Relaxed structures: R-3m YOF(0001) on R-3m SnSb2Te4(0001)

4 cells of YOF(0001) on 3 of SnSb2Te4(0001), with [11-20] along [10-10]; the film is strained by −0.9% and −0.9% in the plane and +1.0% along its normal. The learned potential PET-MAD placed the film on the substrate, for up to three pairs of terminations. DFT then relaxed up to 6 Å on each side of the interface, with the rest of the substrate held and the rest of the film rigid, and the same atoms of each slab alone.

The strained slab of R-3m YOF(0001) alone (24 F, 24 O and 24 Y atoms), relaxed in r2SCAN+rVV10:
72
Lattice="0 7.5049 0 -6.4994 -3.7524 0 0 0 30.72" pbc="T T F"
F -4.005 1.21 6.503
F -0.755 3.086 6.503
F -4.005 4.963 6.503
F -0.755 6.839 6.503
Y -6.172 -2.543 7.585
Y -2.922 -0.667 7.585
Y -6.172 1.209 7.585
Y -2.922 3.085 7.585
O -5.088 -0.668 8.168
O -1.839 1.208 8.168
O -5.088 3.085 8.168
O -1.839 4.961 8.168
O -6.173 -2.543 9.855
O -2.923 -0.667 9.855
O -6.173 1.21 9.855
O -2.923 3.086 9.855
Y -5.089 -0.666 10.43
Y -1.84 1.21 10.43
Y -5.089 3.087 10.43
Y -1.84 4.963 10.43
F -4.007 1.21 11.494
F -0.757 3.087 11.494
F -4.007 4.963 11.494
F -0.757 6.839 11.494
F -5.09 -0.665 12.88
F -1.84 1.211 12.88
F -5.09 3.087 12.88
F -1.84 4.964 12.88
Y -4.006 1.211 13.943
Y -0.757 3.087 13.943
Y -4.006 4.964 13.943
Y -0.757 6.84 13.943
O -6.173 -2.542 14.512
O -2.923 -0.665 14.512
O -6.173 1.211 14.512
O -2.923 3.087 14.512
O -4.006 1.211 16.232
O -0.757 3.088 16.232
O -4.006 4.964 16.232
O -0.757 6.84 16.232
Y -6.173 -2.541 16.801
Y -2.923 -0.665 16.801
Y -6.173 1.211 16.801
Y -2.923 3.087 16.801
F -5.09 -0.665 17.864
F -1.84 1.211 17.864
F -5.09 3.087 17.864
F -1.84 4.963 17.864
F -6.173 -2.541 19.219
F -2.923 -0.665 19.219
F -6.173 1.211 19.219
F -2.923 3.087 19.219
Y -5.091 -0.665 20.292
Y -1.841 1.212 20.292
Y -5.091 3.088 20.292
Y -1.841 4.964 20.292
O -4.006 1.211 20.866
O -0.756 3.088 20.866
O -4.006 4.964 20.866
O -0.756 6.84 20.866
O -5.088 -0.665 22.553
O -1.839 1.211 22.553
O -5.088 3.087 22.553
O -1.839 4.964 22.553
Y -4.005 1.211 23.137
Y -0.756 3.087 23.137
Y -4.005 4.963 23.137
Y -0.756 6.84 23.137
F -6.171 -2.538 24.217
F -2.922 -0.661 24.217
F -6.171 1.215 24.217
F -2.922 3.091 24.217
